Relaxed structures from a DFT study of these cases:
- isopropoxodimethylaluminium adsorbed on amorphous HfO2 with 6.7 OH per nm²
- the reaction O-H* + AlMe2(OiPr) → O-AlMe2* + iPrOH (AlMe2(OiPr) = isopropoxodimethylaluminium) on amorphous HfO2 with 6.7 OH per nm²
- the reaction AlMe2(OiPr) → AlMe(OiPr)* + Me* (AlMe2(OiPr) = isopropoxodimethylaluminium) on amorphous HfO2 with 6.7 OH per nm²
- the reaction O-H* + AlMe2(OiPr) → O-AlMe(OiPr)* + CH4 (AlMe2(OiPr) = isopropoxodimethylaluminium) on amorphous HfO2 with 6.7 OH per nm²

They can include metastable forms and reference structures, such as a clean host or a free molecule. Learned potentials proposed many of the starting structures, and made any amorphous part.

A slab (AlC5H27Hf28O64), relaxed in r2SCAN+rVV10 with the first 49 atoms held:
125
Lattice="11.0452 0 0 -0.3012 10.8186 0 0 0 35" pbc="T T F"
H 3.936 6.808 6
O 4.146 7.474 6.655
H 0.503 1.544 7.021
H 2.618 3.776 7.006
O 1.034 0.885 7.479
O 1.971 3.436 7.627
H 6.892 8.544 7.691
O 1.544 9.102 7.87
O 9.528 8.735 8.066
Hf 3.057 7.979 8.209
H 4.377 10.627 8.22
O 2.018 6.307 8.3
O 4.565 9.685 8.312
O 6.901 8.256 8.61
Hf -0.088 9.996 8.558
O 10.165 4.413 8.75
Hf 2.333 1.742 8.914
O 4.261 1.958 8.916
Hf 1.026 4.792 8.981
H 6.879 6.044 8.958
O 9.872 0.572 9.287
O 6.962 5.309 9.578
O 7.57 2.533 9.751
Hf 8.725 8.243 9.782
O 1.72 0.124 9.932
Hf 5.617 9.168 10.042
O 1.548 3.061 10.13
Hf 8.717 4.309 10.109
O 3.958 7.954 10.117
Hf 5.618 2.347 10.356
O 9.403 6.454 10.39
O 10.53 9.066 10.431
O 5.564 0.263 10.567
Hf 8.797 1.012 10.78
O 7.66 9.826 10.836
O 0.983 5.385 10.872
O 5.046 4.194 10.951
O 6.887 7.56 10.973
O 9.74 2.813 11.216
Hf 6.206 5.764 11.69
O 1.466 8.172 11.661
Hf 0.732 10.249 11.7
Hf -0.152 6.857 11.828
Hf 0.517 3.438 11.92
O 7.726 4.499 11.956
O 4.279 2.08 12.061
O 6.846 1.814 12.203
Hf 3.387 7.977 12.179
O 5.192 9.052 12.168
O 9.969 0.185 12.262
O 1.006 1.498 12.363
O 4.176 6.137 12.356
Hf 5.152 0.307 12.648
O 10.282 5.046 12.603
O 2.783 10.189 12.573
Hf 4.036 3.944 12.8
O 9.411 8.111 12.811
Hf 7.38 8.694 12.752
O 2.059 4.091 13.152
O 6.775 6.885 13.456
O 6.7 10.467 13.488
Hf 7.438 3.167 13.596
O 5.789 4.362 13.604
O 0.439 9.915 13.736
O 0.409 6.857 13.925
Hf 10.761 1.067 13.998
O -0.052 3.153 14.191
O 8.832 1.767 14.309
O 3.007 8.099 14.254
O 4.464 0.086 14.557
O 3.833 2.752 14.617
Hf 10.264 5.147 14.591
O 8.294 4.726 14.849
Hf 10.149 8.621 14.755
Hf 2.252 10.092 14.761
O 7.899 8.744 14.88
O 6.474 1.919 14.999
H 5.596 5.145 15.003
O 1.529 1.218 15.096
Hf 1.893 3.323 15.068
Hf 7.836 0.19 15.155
O 3.224 5.169 15.32
Hf 7.49 6.664 15.363
Hf 1.926 6.82 15.387
O 9.568 10.53 15.387
O 9.524 6.845 15.619
O 0.783 4.985 15.843
Hf 4.732 1.567 15.943
O 5.761 5.598 15.885
O 0.981 8.63 15.868
O 6.442 0.135 16.725
O 3.089 10.805 16.706
O 2.911 3.078 16.983
Hf 4.162 4.955 17.107
O 5.385 3.176 17.238
H 6.328 3.363 17.184
O 2.95 6.775 17.219
H 5.901 10.124 17.154
O 7.152 7.359 17.268
H 2.735 0.097 17.4
H 7.862 7.825 17.713
H 2.519 2.833 17.825
H 2.916 7.355 17.985
H 6.141 6.55 18.109
H 0.859 4.315 18.261
O 5.427 5.943 18.474
H 0.934 5.873 19.065
C 0.959 4.796 19.236
O 3.399 4.773 19.176
H 2.061 2.262 19.44
H 3.935 8.433 19.625
H 0.095 4.524 19.846
C 2.241 4.392 19.937
Al 4.547 5.938 20.034
H 2.522 7.587 20.25
C 2.294 2.913 20.291
C 3.613 7.661 20.337
H 3.281 2.646 20.668
H 2.293 4.945 20.887
H 1.551 2.685 21.057
H 5.91 4.118 21.238
H 3.803 8.075 21.331
C 5.455 5.069 21.533
H 6.257 5.69 21.946
H 4.78 4.855 22.369

A slab (AlC5H27Hf28O64), relaxed in r2SCAN+rVV10 with the first 49 atoms held:
125
Lattice="11.0452 0 0 -0.3012 10.8186 0 0 0 35" pbc="T T F"
H 3.936 6.808 6
O 4.146 7.474 6.655
H 0.503 1.544 7.021
H 2.618 3.776 7.006
O 1.034 0.885 7.479
O 1.971 3.436 7.627
H 6.892 8.544 7.691
O 1.544 9.102 7.87
O 9.528 8.735 8.066
Hf 3.057 7.979 8.209
H 4.377 10.627 8.22
O 2.018 6.307 8.3
O 4.565 9.685 8.312
O 6.901 8.256 8.61
Hf -0.088 9.996 8.558
O 10.165 4.413 8.75
Hf 2.333 1.742 8.914
O 4.261 1.958 8.916
Hf 1.026 4.792 8.981
H 6.879 6.044 8.958
O 9.872 0.572 9.287
O 6.962 5.309 9.578
O 7.57 2.533 9.751
Hf 8.725 8.243 9.782
O 1.72 0.124 9.932
Hf 5.617 9.168 10.042
O 1.548 3.061 10.13
Hf 8.717 4.309 10.109
O 3.958 7.954 10.117
Hf 5.618 2.347 10.356
O 9.403 6.454 10.39
O 10.53 9.066 10.431
O 5.564 0.263 10.567
Hf 8.797 1.012 10.78
O 7.66 9.826 10.836
O 0.983 5.385 10.872
O 5.046 4.194 10.951
O 6.887 7.56 10.973
O 9.74 2.813 11.216
Hf 6.206 5.764 11.69
O 1.466 8.172 11.661
Hf 0.732 10.249 11.7
Hf -0.152 6.857 11.828
Hf 0.517 3.438 11.92
O 7.726 4.499 11.956
O 4.279 2.08 12.061
O 6.846 1.814 12.203
Hf 3.387 7.977 12.179
O 5.192 9.052 12.168
O 9.959 0.151 12.261
O 0.979 1.48 12.338
O 4.181 6.114 12.337
O 2.779 10.161 12.536
Hf 5.181 0.3 12.64
O 10.298 5.04 12.591
Hf 4.033 3.993 12.78
O 9.401 8.082 12.787
Hf 7.38 8.749 12.765
O 2.085 3.89 13.158
O 6.739 6.921 13.482
Hf 7.484 3.099 13.622
O 5.788 4.243 13.607
O 6.654 10.466 13.564
O 0.426 9.906 13.729
O 0.374 6.878 13.926
Hf 10.792 1.068 13.966
O 8.856 1.661 14.229
O -0.088 3.148 14.207
O 3.007 8.114 14.244
O 4.364 0.206 14.488
Hf 10.212 5.141 14.572
Hf 10.163 8.538 14.74
Hf 2.236 10.078 14.74
O 8.275 4.672 14.795
H 5.825 4.801 14.943
O 8.015 8.831 14.852
O 3.213 5.229 15.016
O 1.554 1.238 15.058
O 6.556 1.878 15.127
Hf 1.856 3.323 15.148
O 3.889 2.882 15.249
Hf 7.912 0.171 15.287
Hf 7.387 6.674 15.362
Hf 1.928 6.8 15.384
O 9.769 10.51 15.545
O 9.426 6.809 15.609
O 0.743 5.048 15.798
O 5.909 5.244 15.865
O 0.978 8.611 15.864
Hf 4.879 1.311 16.071
O 6.015 10.591 16.6
O 3.064 10.682 16.678
Hf 4.172 4.675 16.797
O 6.452 7.689 16.812
H 5.907 9.641 16.808
H 9.687 3.525 16.991
O 8.785 1.085 17.114
O 2.333 3.594 17.227
O 2.935 6.45 17.184
H 7.435 2.586 17.36
H 5.898 7.186 17.43
Al 9.866 10.743 17.386
H 2.426 10.799 17.391
O 4.956 2.781 17.61
H 1.65 4.159 17.609
H 1.29 1.422 17.848
C 8.292 2.173 17.9
H 8.275 8.7 17.906
C 9.351 3.259 17.995
H 3.118 6.908 18.008
H 9.971 8.253 18.078
C 9.255 9.072 18.215
C 0.69 0.644 18.323
H 5.178 2.741 18.542
H 8.946 4.157 18.467
O 4.911 5.533 18.475
H 10.216 2.922 18.571
H 1.028 10.601 18.565
H 5.686 5.214 18.942
H 7.1 0.876 19.143
H 0.38 1.035 19.3
C 7.84 1.67 19.259
H 9.198 9.241 19.299
H 8.687 1.265 19.822
H 7.41 2.482 19.852

A slab (AlC5H27Hf28O64), relaxed in r2SCAN+rVV10 with the first 49 atoms held:
125
Lattice="11.0452 0 0 -0.3012 10.8186 0 0 0 35" pbc="T T F"
H 3.936 6.808 6
O 4.146 7.474 6.655
H 0.503 1.544 7.021
H 2.618 3.776 7.006
O 1.034 0.885 7.479
O 1.971 3.436 7.627
H 6.892 8.544 7.691
O 1.544 9.102 7.87
O 9.528 8.735 8.066
Hf 3.057 7.979 8.209
H 4.377 10.627 8.22
O 2.018 6.307 8.3
O 4.565 9.685 8.312
O 6.901 8.256 8.61
Hf -0.088 9.996 8.558
O 10.165 4.413 8.75
Hf 2.333 1.742 8.914
O 4.261 1.958 8.916
Hf 1.026 4.792 8.981
H 6.879 6.044 8.958
O 9.872 0.572 9.287
O 6.962 5.309 9.578
O 7.57 2.533 9.751
Hf 8.725 8.243 9.782
O 1.72 0.124 9.932
Hf 5.617 9.168 10.042
O 1.548 3.061 10.13
Hf 8.717 4.309 10.109
O 3.958 7.954 10.117
Hf 5.618 2.347 10.356
O 9.403 6.454 10.39
O 10.53 9.066 10.431
O 5.564 0.263 10.567
Hf 8.797 1.012 10.78
O 7.66 9.826 10.836
O 0.983 5.385 10.872
O 5.046 4.194 10.951
O 6.887 7.56 10.973
O 9.74 2.813 11.216
Hf 6.206 5.764 11.69
O 1.466 8.172 11.661
Hf 0.732 10.249 11.7
Hf -0.152 6.857 11.828
Hf 0.517 3.438 11.92
O 7.726 4.499 11.956
O 4.279 2.08 12.061
O 6.846 1.814 12.203
Hf 3.387 7.977 12.179
O 5.192 9.052 12.168
O 9.97 0.155 12.258
O 0.985 1.472 12.337
O 4.169 6.117 12.335
O 2.807 10.179 12.539
Hf 5.176 0.314 12.622
O 10.305 5.043 12.601
Hf 7.364 8.697 12.743
Hf 4.026 3.996 12.771
O 9.391 8.094 12.769
O 2.087 3.874 13.163
O 6.724 6.883 13.465
O 6.682 10.458 13.502
Hf 7.474 3.121 13.629
O 5.769 4.242 13.615
O 0.47 9.875 13.748
O 0.379 6.902 13.93
Hf 10.794 1.054 13.99
O 8.862 1.716 14.245
O -0.07 3.142 14.225
O 2.976 8.142 14.25
O 4.402 0.299 14.472
Hf 10.223 5.145 14.583
Hf 10.107 8.581 14.71
Hf 2.308 10.151 14.723
O 8.277 4.683 14.81
O 7.937 8.754 14.821
H 5.764 4.869 14.944
O 3.216 5.202 14.999
O 1.59 1.22 15.051
O 6.582 1.868 15.124
Hf 7.913 0.136 15.151
Hf 1.876 3.314 15.172
O 3.893 2.861 15.312
Hf 1.973 6.74 15.347
Hf 7.409 6.673 15.375
O 9.624 10.504 15.37
O 9.444 6.828 15.582
O 0.754 5.042 15.799
O 5.856 5.325 15.853
O 0.951 8.621 16.018
Hf 4.936 1.339 16.13
O 3.223 10.605 16.646
O 6.246 10.695 16.71
Hf 4.18 4.713 16.861
O 6.683 7.648 16.962
H 6.149 9.775 17.019
O 2.968 6.516 17.141
O 2.357 3.614 17.245
H 3.006 10.035 17.423
H 0.958 0.737 17.561
O 5.067 2.842 17.598
H 6.198 7.111 17.604
H 1.67 4.131 17.681
H 2.902 7.269 17.793
Al 0.68 8.963 17.829
H 10.423 0.15 18.074
H 9.494 7.68 18.139
C 0.455 0.006 18.2
H 10.824 6.544 18.275
H 5.526 2.988 18.43
O 2.4 8.737 18.399
C 10.516 7.567 18.518
O 4.974 5.341 18.577
H 0.683 0.281 19.237
H 4.68 6.041 19.16
H 4.488 10.208 19.205
H 4.879 8.487 19.275
H 10.438 7.629 19.609
C 2.821 8.935 19.751
C 4.3 9.283 19.755
H 3.059 6.827 20.179
H 2.259 9.781 20.173
H 1.465 7.462 20.576
C 2.529 7.696 20.583
H 4.673 9.412 20.773
H 2.849 7.837 21.617

A slab (AlC5H27Hf28O64), relaxed in r2SCAN+rVV10 with the first 49 atoms held:
125
Lattice="11.0452 0 0 -0.3012 10.8186 0 0 0 35" pbc="T T F"
H 3.936 6.808 6
O 4.146 7.474 6.655
H 0.503 1.544 7.021
H 2.618 3.776 7.006
O 1.034 0.885 7.479
O 1.971 3.436 7.627
H 6.892 8.544 7.691
O 1.544 9.102 7.87
O 9.528 8.735 8.066
Hf 3.057 7.979 8.209
H 4.377 10.627 8.22
O 2.018 6.307 8.3
O 4.565 9.685 8.312
O 6.901 8.256 8.61
Hf -0.088 9.996 8.558
O 10.165 4.413 8.75
Hf 2.333 1.742 8.914
O 4.261 1.958 8.916
Hf 1.026 4.792 8.981
H 6.879 6.044 8.958
O 9.872 0.572 9.287
O 6.962 5.309 9.578
O 7.57 2.533 9.751
Hf 8.725 8.243 9.782
O 1.72 0.124 9.932
Hf 5.617 9.168 10.042
O 1.548 3.061 10.13
Hf 8.717 4.309 10.109
O 3.958 7.954 10.117
Hf 5.618 2.347 10.356
O 9.403 6.454 10.39
O 10.53 9.066 10.431
O 5.564 0.263 10.567
Hf 8.797 1.012 10.78
O 7.66 9.826 10.836
O 0.983 5.385 10.872
O 5.046 4.194 10.951
O 6.887 7.56 10.973
O 9.74 2.813 11.216
Hf 6.206 5.764 11.69
O 1.466 8.172 11.661
Hf 0.732 10.249 11.7
Hf -0.152 6.857 11.828
Hf 0.517 3.438 11.92
O 7.726 4.499 11.956
O 4.279 2.08 12.061
O 6.846 1.814 12.203
Hf 3.387 7.977 12.179
O 5.192 9.052 12.168
O 9.942 0.173 12.266
O 0.971 1.474 12.334
O 4.169 6.116 12.323
Hf 5.171 0.307 12.65
O 10.29 5.037 12.584
O 2.789 10.183 12.555
Hf 4.02 4.007 12.758
O 9.402 8.099 12.829
Hf 7.384 8.683 12.761
O 2.086 3.861 13.158
O 6.76 6.862 13.46
O 6.704 10.442 13.508
Hf 7.468 3.121 13.599
O 5.772 4.271 13.585
O 0.438 9.901 13.728
O 0.41 6.853 13.906
Hf 10.769 1.063 13.984
O -0.077 3.152 14.212
O 3.025 8.108 14.241
O 8.846 1.743 14.316
O 4.443 0.105 14.544
Hf 10.25 5.141 14.568
O 8.282 4.716 14.803
H 5.724 4.981 14.827
Hf 10.166 8.6 14.787
Hf 2.243 10.084 14.754
O 7.884 8.711 14.925
O 6.484 1.862 14.961
O 3.198 5.199 14.985
O 1.555 1.225 15.062
Hf 7.884 0.142 15.18
Hf 1.861 3.316 15.158
O 3.896 2.873 15.297
Hf 7.486 6.63 15.364
Hf 1.939 6.795 15.364
O 9.599 10.513 15.361
O 9.504 6.814 15.604
O 0.757 5.034 15.816
O 5.819 5.413 15.756
O 1 8.618 15.848
Hf 4.933 1.322 16.082
O 3.078 10.727 16.704
O 6.599 0.115 16.795
Hf 4.195 4.668 16.762
O 2.371 3.592 17.243
O 2.985 6.452 17.152
O 7.013 7.106 17.343
H 2.755 0.001 17.43
O 5.097 2.848 17.558
H 1.699 4.154 17.645
H 9.473 9.57 17.565
H 6.327 10.312 17.635
H 6.255 6.559 17.688
H 3.187 6.952 17.948
H 10.099 7.985 18.01
H 5.657 2.854 18.336
C 9.423 8.786 18.328
O 5.051 5.538 18.402
H 3.852 9.087 18.486
Al 7.629 8.118 18.762
O 6.458 9.475 18.83
H 4.88 0.632 19.088
H 5.587 5.137 19.089
H 9.875 9.228 19.224
H 4.505 7.718 19.422
C 4.23 8.774 19.465
C 5.449 9.614 19.822
C 5.391 0.263 19.982
H 6.291 0.859 20.145
H 7.973 6.006 20.199
H 3.435 8.898 20.205
C 7.454 6.96 20.354
H 6.42 6.722 20.625
H 4.717 0.409 20.828
H 5.855 9.253 20.777
H 7.91 7.406 21.244

A slab (AlC5H27Hf28O64), relaxed in r2SCAN+rVV10 with the first 49 atoms held:
125
Lattice="11.0452 0 0 -0.3012 10.8186 0 0 0 35" pbc="T T F"
H 3.936 6.808 6
O 4.146 7.474 6.655
H 0.503 1.544 7.021
H 2.618 3.776 7.006
O 1.034 0.885 7.479
O 1.971 3.436 7.627
H 6.892 8.544 7.691
O 1.544 9.102 7.87
O 9.528 8.735 8.066
Hf 3.057 7.979 8.209
H 4.377 10.627 8.22
O 2.018 6.307 8.3
O 4.565 9.685 8.312
O 6.901 8.256 8.61
Hf -0.088 9.996 8.558
O 10.165 4.413 8.75
Hf 2.333 1.742 8.914
O 4.261 1.958 8.916
Hf 1.026 4.792 8.981
H 6.879 6.044 8.958
O 9.872 0.572 9.287
O 6.962 5.309 9.578
O 7.57 2.533 9.751
Hf 8.725 8.243 9.782
O 1.72 0.124 9.932
Hf 5.617 9.168 10.042
O 1.548 3.061 10.13
Hf 8.717 4.309 10.109
O 3.958 7.954 10.117
Hf 5.618 2.347 10.356
O 9.403 6.454 10.39
O 10.53 9.066 10.431
O 5.564 0.263 10.567
Hf 8.797 1.012 10.78
O 7.66 9.826 10.836
O 0.983 5.385 10.872
O 5.046 4.194 10.951
O 6.887 7.56 10.973
O 9.74 2.813 11.216
Hf 6.206 5.764 11.69
O 1.466 8.172 11.661
Hf 0.732 10.249 11.7
Hf -0.152 6.857 11.828
Hf 0.517 3.438 11.92
O 7.726 4.499 11.956
O 4.279 2.08 12.061
O 6.846 1.814 12.203
Hf 3.387 7.977 12.179
O 5.192 9.052 12.168
O 9.97 0.185 12.262
O 1.006 1.497 12.363
O 4.176 6.138 12.355
Hf 5.151 0.308 12.648
O 10.282 5.047 12.604
O 2.783 10.189 12.573
Hf 4.036 3.944 12.8
O 9.412 8.111 12.812
Hf 7.38 8.694 12.752
O 2.058 4.092 13.151
O 6.776 6.885 13.456
O 6.7 10.467 13.489
Hf 7.438 3.168 13.596
O 5.79 4.364 13.603
O 0.439 9.914 13.736
O 0.41 6.856 13.926
Hf 10.761 1.067 13.998
O -0.051 3.152 14.19
O 8.832 1.767 14.308
O 3.008 8.098 14.254
O 4.464 0.086 14.558
O 3.834 2.753 14.613
Hf 10.263 5.147 14.591
O 8.294 4.725 14.849
Hf 10.149 8.621 14.756
Hf 2.252 10.092 14.761
O 7.899 8.744 14.881
O 6.474 1.92 14.999
H 5.596 5.146 15.001
O 1.53 1.217 15.096
Hf 1.893 3.323 15.067
Hf 7.835 0.191 15.155
O 3.224 5.169 15.318
Hf 7.49 6.666 15.364
Hf 1.926 6.819 15.386
O 9.568 10.53 15.387
O 9.524 6.845 15.619
O 0.782 4.983 15.845
Hf 4.731 1.569 15.943
O 5.761 5.598 15.884
O 0.982 8.629 15.868
O 6.441 0.135 16.724
O 3.091 10.806 16.707
O 2.917 3.075 16.978
Hf 4.162 4.953 17.106
O 5.388 3.175 17.239
H 6.331 3.362 17.188
O 2.947 6.767 17.22
H 5.898 10.124 17.151
O 7.147 7.361 17.267
H 2.738 0.096 17.404
H 7.851 7.836 17.712
H 2.533 2.82 17.822
H 2.904 7.332 17.997
H 6.14 6.549 18.111
H 0.848 4.53 18.271
O 5.428 5.939 18.475
O 3.399 4.765 19.173
H 0.986 5.997 19.233
H 1.798 2.321 19.305
C 0.968 4.908 19.289
H 3.663 8.336 19.59
C 2.238 4.381 19.928
H 0.098 4.608 19.876
Al 4.564 5.905 20.043
C 2.204 2.875 20.16
H 3.2 2.498 20.393
C 3.667 7.628 20.43
H 2.626 7.517 20.755
H 2.343 4.848 20.919
H 1.542 2.643 20.996
H 5.869 4.016 21.203
H 4.176 8.153 21.245
C 5.476 4.989 21.513
H 6.324 5.566 21.896
H 4.821 4.811 22.372

A slab (AlC5H27Hf28O64), relaxed in r2SCAN+rVV10 with the first 49 atoms held:
125
Lattice="11.0452 0 0 -0.3012 10.8186 0 0 0 35" pbc="T T F"
H 3.936 6.808 6
O 4.146 7.474 6.655
H 0.503 1.544 7.021
H 2.618 3.776 7.006
O 1.034 0.885 7.479
O 1.971 3.436 7.627
H 6.892 8.544 7.691
O 1.544 9.102 7.87
O 9.528 8.735 8.066
Hf 3.057 7.979 8.209
H 4.377 10.627 8.22
O 2.018 6.307 8.3
O 4.565 9.685 8.312
O 6.901 8.256 8.61
Hf -0.088 9.996 8.558
O 10.165 4.413 8.75
Hf 2.333 1.742 8.914
O 4.261 1.958 8.916
Hf 1.026 4.792 8.981
H 6.879 6.044 8.958
O 9.872 0.572 9.287
O 6.962 5.309 9.578
O 7.57 2.533 9.751
Hf 8.725 8.243 9.782
O 1.72 0.124 9.932
Hf 5.617 9.168 10.042
O 1.548 3.061 10.13
Hf 8.717 4.309 10.109
O 3.958 7.954 10.117
Hf 5.618 2.347 10.356
O 9.403 6.454 10.39
O 10.53 9.066 10.431
O 5.564 0.263 10.567
Hf 8.797 1.012 10.78
O 7.66 9.826 10.836
O 0.983 5.385 10.872
O 5.046 4.194 10.951
O 6.887 7.56 10.973
O 9.74 2.813 11.216
Hf 6.206 5.764 11.69
O 1.466 8.172 11.661
Hf 0.732 10.249 11.7
Hf -0.152 6.857 11.828
Hf 0.517 3.438 11.92
O 7.726 4.499 11.956
O 4.279 2.08 12.061
O 6.846 1.814 12.203
Hf 3.387 7.977 12.179
O 5.192 9.052 12.168
O 9.969 0.154 12.258
O 0.983 1.471 12.338
O 4.168 6.116 12.331
O 2.809 10.176 12.538
Hf 5.175 0.314 12.62
O 10.307 5.042 12.601
Hf 7.364 8.698 12.743
Hf 4.02 4.004 12.759
O 9.392 8.091 12.768
O 2.089 3.852 13.169
O 6.72 6.881 13.466
O 6.676 10.457 13.503
Hf 7.47 3.117 13.635
O 5.758 4.225 13.615
O 0.471 9.875 13.75
O 0.378 6.9 13.933
Hf 10.796 1.055 13.992
O 8.861 1.715 14.242
O -0.071 3.142 14.236
O 2.981 8.138 14.249
O 4.389 0.325 14.467
Hf 10.219 5.145 14.584
Hf 10.108 8.578 14.712
Hf 2.307 10.151 14.725
O 8.274 4.68 14.806
O 7.939 8.756 14.816
H 5.768 4.846 14.946
O 3.219 5.186 14.992
Hf 7.916 0.133 15.149
O 1.591 1.221 15.059
O 6.584 1.862 15.144
Hf 1.877 3.316 15.187
Hf 1.979 6.734 15.349
O 3.899 2.862 15.396
Hf 7.392 6.676 15.376
O 9.626 10.504 15.369
O 9.43 6.829 15.587
O 0.755 5.043 15.796
O 5.864 5.298 15.855
O 0.957 8.607 16.017
Hf 4.938 1.303 16.147
O 3.224 10.581 16.641
O 6.248 10.657 16.7
Hf 4.185 4.678 16.869
O 6.606 7.675 16.918
H 6.168 9.717 16.965
O 2.979 6.479 17.135
O 2.336 3.628 17.269
H 3.01 9.955 17.389
H 6.029 7.199 17.535
H 0.809 0.636 17.661
O 5.046 2.798 17.657
H 1.661 4.173 17.688
H 2.985 7.181 17.829
Al 0.71 8.871 17.851
H -0.023 6.368 18.09
H 9.997 10.757 18.106
H 9.636 7.432 18.235
C 0.032 10.675 18.265
O 2.448 8.777 18.381
H 5.425 2.791 18.537
O 4.969 5.504 18.52
C 10.696 7.334 18.495
H 4.935 9.499 18.868
H 5.725 5.179 19.012
H 0.514 0.111 19.316
H 10.743 7.253 19.586
H 4.659 7.9 19.578
C 4.444 8.967 19.685
C 2.944 9.201 19.656
H 2.744 10.28 19.756
H 4.876 9.316 20.625
H 2.37 7.39 20.668
C 2.24 8.469 20.786
H 1.172 8.689 20.795
H 2.657 8.765 21.75

A slab (AlC2H19Hf28O63), relaxed in r2SCAN+rVV10 with the first 49 atoms held:
113
Lattice="11.0452 0 0 -0.3012 10.8186 0 0 0 35" pbc="T T F"
H 3.936 6.808 6
O 4.146 7.474 6.655
H 0.503 1.544 7.021
H 2.618 3.776 7.006
O 1.034 0.885 7.479
O 1.971 3.436 7.627
H 6.892 8.544 7.691
O 1.544 9.102 7.87
O 9.528 8.735 8.066
Hf 3.057 7.979 8.209
H 4.377 10.627 8.22
O 2.018 6.307 8.3
O 4.565 9.685 8.312
O 6.901 8.256 8.61
Hf -0.088 9.996 8.558
O 10.165 4.413 8.75
Hf 2.333 1.742 8.914
O 4.261 1.958 8.916
Hf 1.026 4.792 8.981
H 6.879 6.044 8.958
O 9.872 0.572 9.287
O 6.962 5.309 9.578
O 7.57 2.533 9.751
Hf 8.725 8.243 9.782
O 1.72 0.124 9.932
Hf 5.617 9.168 10.042
O 1.548 3.061 10.13
Hf 8.717 4.309 10.109
O 3.958 7.954 10.117
Hf 5.618 2.347 10.356
O 9.403 6.454 10.39
O 10.53 9.066 10.431
O 5.564 0.263 10.567
Hf 8.797 1.012 10.78
O 7.66 9.826 10.836
O 0.983 5.385 10.872
O 5.046 4.194 10.951
O 6.887 7.56 10.973
O 9.74 2.813 11.216
Hf 6.206 5.764 11.69
O 1.466 8.172 11.661
Hf 0.732 10.249 11.7
Hf -0.152 6.857 11.828
Hf 0.517 3.438 11.92
O 7.726 4.499 11.956
O 4.279 2.08 12.061
O 6.846 1.814 12.203
Hf 3.387 7.977 12.179
O 5.192 9.052 12.168
O 9.961 0.162 12.26
O 0.982 1.478 12.341
O 4.17 6.117 12.327
Hf 5.151 0.301 12.644
O 10.3 5.043 12.598
O 2.797 10.184 12.553
Hf 4.022 3.996 12.775
O 9.411 8.096 12.818
Hf 7.382 8.685 12.754
O 2.077 3.884 13.143
O 6.757 6.879 13.457
O 6.699 10.451 13.498
Hf 7.483 3.132 13.597
O 5.789 4.277 13.574
O 0.459 9.908 13.734
O 0.417 6.868 13.917
Hf 10.785 1.058 13.984
O -0.077 3.153 14.221
O 8.861 1.73 14.256
O 3.029 8.122 14.25
O 4.438 0.173 14.535
Hf 10.252 5.155 14.584
O 8.292 4.729 14.788
H 5.74 5.023 14.784
Hf 10.175 8.603 14.761
Hf 2.271 10.111 14.762
O 7.912 8.735 14.891
O 3.195 5.218 14.96
Hf 7.899 0.153 15.145
O 1.567 1.227 15.069
O 6.566 1.885 15.069
Hf 1.85 3.319 15.132
O 3.903 2.895 15.16
Hf 7.486 6.658 15.379
Hf 1.944 6.812 15.377
O 9.612 10.516 15.383
O 9.515 6.838 15.63
O 5.816 5.45 15.718
O 0.77 5.046 15.82
O 1.005 8.624 15.87
Hf 4.93 1.416 16.109
Hf 4.213 4.634 16.681
O 3.133 10.743 16.716
O 6.231 10.783 16.732
H 8.127 3.767 17.148
H 6.033 9.916 17.108
O 2.395 3.558 17.196
O 3.05 6.418 17.167
O 6.952 7.234 17.261
O 5.116 2.884 17.507
H 2.539 10.817 17.468
H 1.714 4.096 17.618
H 7.604 7.684 17.804
H 3.175 6.897 17.99
C 8.04 3.675 18.237
H 5.909 6.04 18.156
O 5.332 5.273 18.377
H 8.557 2.753 18.526
H 8.613 4.499 18.678
Al 6.15 3.658 18.796
C 5.637 3.052 20.583
H 4.55 3.035 20.709
H 5.997 2.041 20.801
H 6.037 3.697 21.372
